Relaxed surfaces of ScZn11Al (C2/m)

Miller indices refer to the conventional cell with roughly a = 5.2 Å, b = 12.4 Å, c = 6.7 Å, beta = 112.7°. A slab's termination, or an adsorbate's site, needn't be the most stable one. Unless it was free, the lattice is the bulk crystal's, which may come from another functional.

A (010) slab with Cl added as an adsorbate (2 Al, 1 Cl, 2 Sc and 22 Zn atoms), relaxed in RPBE with the first 17 atoms held:
27
Lattice="5.3186 0 0 -2.6252 6.2815 0 0 0 26.5342" pbc="T T F"
Zn 2.824 1.984 6.347
Zn -0.13 4.297 6.347
Zn 0.083 1.253 6.905
Zn 2.61 5.028 6.905
Al 1.347 3.141 8.343
Sc 2.659 0 8.534
Zn -1.313 3.141 8.45
Zn -0.003 1.333 9.76
Zn 2.697 4.949 9.76
Zn 2.67 2.205 10.628
Zn 0.023 4.077 10.628
Zn 1.33 0 11.554
Zn 3.989 0 11.554
Zn 0.011 2.205 12.48
Zn 2.682 4.077 12.48
Zn 2.656 1.333 13.348
Zn 0.037 4.949 13.348
Sc 2.693 6.28 14.507
Al 4.006 3.14 14.736
Zn 1.347 3.141 14.751
Zn 2.695 1.322 16.109
Zn -0.003 4.962 16.105
Zn 0.001 2.224 16.965
Zn 2.693 4.057 16.968
Zn 1.22 0.05 17.898
Zn 1.468 6.226 17.9
Cl 0.03 6.281 19.775

A (010) slab with OH added as an adsorbate (2 Al, 1 H, 1 O, 2 Sc and 22 Zn atoms), relaxed in RPBE with the first 17 atoms held:
28
Lattice="5.3186 0 0 -2.6252 6.2815 0 0 0 26.5342" pbc="T T F"
Zn 2.824 1.984 6.347
Zn -0.13 4.297 6.347
Zn 0.083 1.253 6.905
Zn 2.61 5.028 6.905
Al 1.347 3.141 8.343
Sc 2.659 0 8.534
Zn -1.313 3.141 8.45
Zn -0.003 1.333 9.76
Zn 2.697 4.949 9.76
Zn 2.67 2.205 10.628
Zn 0.023 4.077 10.628
Zn 1.33 0 11.554
Zn 3.989 0 11.554
Zn 0.011 2.205 12.48
Zn 2.682 4.077 12.48
Zn 2.656 1.333 13.348
Zn 0.037 4.949 13.348
Sc 2.693 6.276 14.498
Al -1.308 3.139 14.739
Zn 1.352 3.148 14.767
Zn 2.693 1.314 16.106
Zn -0.002 4.982 16.103
Zn -0.018 2.219 16.974
Zn 2.727 4.082 16.98
Zn 1.483 6.233 17.945
Zn 1.225 0.091 17.966
O 2.677 0.053 19.361
H 0.02 5.518 19.886

A (010) slab with OH added as an adsorbate (2 Al, 1 H, 1 O, 2 Sc and 22 Zn atoms), relaxed in RPBE with the first 19 atoms held:
28
Lattice="5.3186 0 0 -2.6252 6.2815 0 0 0 26.5342" pbc="T T F"
Zn 1.307 0.013 5.977
Zn 1.387 6.269 5.977
Zn 0.006 2.092 7.145
Zn 2.688 4.189 7.145
Zn 2.665 1.327 7.86
Zn 0.028 4.955 7.86
Sc 0 0 9.34
Al -1.313 3.141 9.34
Zn 1.347 3.141 9.34
Zn 2.656 1.333 10.686
Zn 0.037 4.949 10.686
Zn 0.011 2.205 11.554
Zn 2.682 4.077 11.554
Zn 1.33 0 12.48
Zn 3.989 0 12.48
Zn 2.67 2.205 13.406
Zn 0.023 4.077 13.406
Zn -0.003 1.333 14.274
Zn 2.697 4.949 14.274
Zn -1.304 3.149 15.621
Sc 0.045 6.268 15.573
Al 1.359 3.134 15.716
Zn 0.305 1.157 16.982
Zn 2.419 5.084 17.014
Zn 3.075 1.82 17.759
Zn -0.319 4.418 17.772
O -1.312 3.138 19.07
H -0.808 2.723 19.791

A (010) slab with OH added as an adsorbate (2 Al, 1 H, 1 O, 2 Sc and 22 Zn atoms), relaxed in RPBE with the first 19 atoms held:
28
Lattice="5.3186 0 0 -2.6252 6.2815 0 0 0 26.5342" pbc="T T F"
Zn 1.307 0.013 5.977
Zn 1.387 6.269 5.977
Zn 0.006 2.092 7.145
Zn 2.688 4.189 7.145
Zn 2.665 1.327 7.86
Zn 0.028 4.955 7.86
Sc 0 0 9.34
Al -1.313 3.141 9.34
Zn 1.347 3.141 9.34
Zn 2.656 1.333 10.686
Zn 0.037 4.949 10.686
Zn 0.011 2.205 11.554
Zn 2.682 4.077 11.554
Zn 1.33 0 12.48
Zn 3.989 0 12.48
Zn 2.67 2.205 13.406
Zn 0.023 4.077 13.406
Zn -0.003 1.333 14.274
Zn 2.697 4.949 14.274
Sc 0.026 6.244 15.512
Zn -1.308 3.137 15.648
Al 1.37 3.125 15.67
Zn 2.662 5.331 16.877
Zn 3.936 1.262 17.622
Zn 1.344 1.213 17.662
Zn -0.026 4.345 17.668
O -0.039 2.452 18.822
H -0.073 2.367 19.792

A (010) slab with Cl added as an adsorbate (2 Al, 1 Cl, 2 Sc and 22 Zn atoms), relaxed in RPBE with the first 19 atoms held:
27
Lattice="5.3186 0 0 -2.6252 6.2815 0 0 0 26.5342" pbc="T T F"
Zn 1.307 0.013 5.977
Zn 1.387 6.269 5.977
Zn 0.006 2.092 7.145
Zn 2.688 4.189 7.145
Zn 2.665 1.327 7.86
Zn 0.028 4.955 7.86
Sc 0 0 9.34
Al -1.313 3.141 9.34
Zn 1.347 3.141 9.34
Zn 2.656 1.333 10.686
Zn 0.037 4.949 10.686
Zn 0.011 2.205 11.554
Zn 2.682 4.077 11.554
Zn 1.33 0 12.48
Zn 3.989 0 12.48
Zn 2.67 2.205 13.406
Zn 0.023 4.077 13.406
Zn -0.003 1.333 14.274
Zn 2.697 4.949 14.274
Sc 0.032 6.252 15.473
Al 1.381 3.085 15.717
Zn -1.29 3.157 15.665
Zn 2.664 5.288 16.87
Zn 4.001 1.246 17.565
Zn 1.395 1.1 17.687
Zn -0.005 4.435 17.651
Cl 0.01 2.49 19.367

A (010) slab with Cl added as an adsorbate (2 Al, 1 Cl, 2 Sc and 22 Zn atoms), relaxed in RPBE with the first 19 atoms held:
27
Lattice="5.3186 0 0 -2.6252 6.2815 0 0 0 26.5342" pbc="T T F"
Zn 1.307 0.013 5.977
Zn 1.387 6.269 5.977
Zn 0.006 2.092 7.145
Zn 2.688 4.189 7.145
Zn 2.665 1.327 7.86
Zn 0.028 4.955 7.86
Sc 0 0 9.34
Al -1.313 3.141 9.34
Zn 1.347 3.141 9.34
Zn 2.656 1.333 10.686
Zn 0.037 4.949 10.686
Zn 0.011 2.205 11.554
Zn 2.682 4.077 11.554
Zn 1.33 0 12.48
Zn 3.989 0 12.48
Zn 2.67 2.205 13.406
Zn 0.023 4.077 13.406
Zn -0.003 1.333 14.274
Zn 2.697 4.949 14.274
Sc 2.66 0 15.551
Al 1.346 3.142 15.721
Zn 4.006 3.14 15.675
Zn 0.221 1.194 16.987
Zn 2.472 5.089 16.986
Zn 2.953 1.753 17.769
Zn -0.259 4.531 17.767
Cl -1.304 3.141 19.51

A (010) slab (2 Al, 2 Sc and 22 Zn atoms), relaxed in RPBE with the first 19 atoms held:
26
Lattice="5.3186 0 0 -2.6252 6.2815 0 0 0 26.5342" pbc="T T F"
Zn 1.307 0.013 5.977
Zn 1.387 6.269 5.977
Zn 0.006 2.092 7.145
Zn 2.688 4.189 7.145
Zn 2.665 1.327 7.86
Zn 0.028 4.955 7.86
Sc 0 0 9.34
Al -1.313 3.141 9.34
Zn 1.347 3.141 9.34
Zn 2.656 1.333 10.686
Zn 0.037 4.949 10.686
Zn 0.011 2.205 11.554
Zn 2.682 4.077 11.554
Zn 1.33 0 12.48
Zn 3.989 0 12.48
Zn 2.67 2.205 13.406
Zn 0.023 4.077 13.406
Zn -0.003 1.333 14.274
Zn 2.697 4.949 14.274
Sc 0.019 6.224 15.498
Zn 3.997 3.14 15.571
Al 1.379 3.121 15.688
Zn 2.627 5.35 16.941
Zn 1.25 1.313 17.709
Zn 3.993 1.465 17.678
Zn -0.112 4.126 17.675

A (010) slab (2 Al, 2 Sc and 22 Zn atoms), relaxed in RPBE with the first 19 atoms held:
26
Lattice="5.3186 0 0 -2.6252 6.2815 0 0 0 26.5342" pbc="T T F"
Zn 1.307 0.013 5.977
Zn 1.387 6.269 5.977
Zn 0.006 2.092 7.145
Zn 2.688 4.189 7.145
Zn 2.665 1.327 7.86
Zn 0.028 4.955 7.86
Sc 0 0 9.34
Al -1.313 3.141 9.34
Zn 1.347 3.141 9.34
Zn 2.656 1.333 10.686
Zn 0.037 4.949 10.686
Zn 0.011 2.205 11.554
Zn 2.682 4.077 11.554
Zn 1.33 0 12.48
Zn 3.989 0 12.48
Zn 2.67 2.205 13.406
Zn 0.023 4.077 13.406
Zn -0.003 1.333 14.274
Zn 2.697 4.949 14.274
Sc 0.034 6.281 15.516
Zn -1.313 3.141 15.589
Al 1.346 3.143 15.686
Zn 0.069 1.26 17.139
Zn 2.625 5.022 17.141
Zn 2.808 1.994 17.696
Zn -0.117 4.285 17.7
